Relaxed crystal structures

MgGe3Te4 (R3m), relaxed in r2SCAN:
{"group": "R3m", "cell": {"a": 8.412, "c": 10.711}, "sites": [["Mg", "3a", 0, 0, 0.008], ["Ge", "9b", 0.5017, 0.4983, 0.0275], ["Te", "3a", 0, 0, 0.4957], ["Te", "9b", 0.4974, 0.5026, 0.4964]]}

Bi2MgGeTe5 (P3m1), relaxed in r2SCAN:
{"group": "P3m1", "cell": {"a": 4.339, "c": 17.764}, "sites": [["Te", "1a", 0, 0, 0], ["Mg", "1b", "1/3", "2/3", 0.0945], ["Te", "1c", "2/3", "1/3", 0.1856], ["Bi", "1a", 0, 0, 0.3058], ["Te", "1b", "1/3", "2/3", 0.4029], ["Te", "1c", "2/3", "1/3", 0.5931], ["Bi", "1a", 0, 0, 0.6909], ["Te", "1b", "1/3", "2/3", 0.8103], ["Ge", "1c", "2/3", "1/3", 0.9019]]}

MgSn4Te5 (P3m1), relaxed in r2SCAN:
{"group": "P3m1", "cell": {"a": 4.501, "c": 19.175}, "sites": [["Te", "1a", 0, 0, 0], ["Mg", "1b", "1/3", "2/3", 0.0542], ["Te", "1b", "1/3", "2/3", 0.2007], ["Sn", "1c", "2/3", "1/3", 0.2815], ["Te", "1a", 0, 0, 0.396], ["Sn", "1b", "1/3", "2/3", 0.4794], ["Te", "1c", "2/3", "1/3", 0.5937], ["Sn", "1a", 0, 0, 0.6771], ["Te", "1b", "1/3", "2/3", 0.7922], ["Sn", "1c", "2/3", "1/3", 0.8757]]}

Tl2Bi2MgTe5 (P3m1), relaxed in r2SCAN:
{"group": "P3m1", "cell": {"a": 4.552, "c": 19.853}, "sites": [["Te", "1a", 0, 0, 0], ["Mg", "1b", "1/3", "2/3", 0.05], ["Te", "1b", "1/3", "2/3", 0.192], ["Bi", "1c", "2/3", "1/3", 0.2774], ["Te", "1a", 0, 0, 0.3678], ["Tl", "1b", "1/3", "2/3", 0.4768], ["Te", "1c", "2/3", "1/3", 0.5905], ["Bi", "1a", 0, 0, 0.6786], ["Te", "1b", "1/3", "2/3", 0.7686], ["Tl", "1c", "2/3", "1/3", 0.8779]]}

PbBi2MgTe5 (P3m1), relaxed in r2SCAN:
{"group": "P3m1", "cell": {"a": 4.417, "c": 18.076}, "sites": [["Te", "1a", 0, 0, 0], ["Mg", "1b", "1/3", "2/3", 0.0889], ["Te", "1c", "2/3", "1/3", 0.1779], ["Bi", "1a", 0, 0, 0.2942], ["Te", "1b", "1/3", "2/3", 0.3874], ["Te", "1c", "2/3", "1/3", 0.571], ["Bi", "1a", 0, 0, 0.6644], ["Te", "1b", "1/3", "2/3", 0.7784], ["Pb", "1c", "2/3", "1/3", 0.887]]}
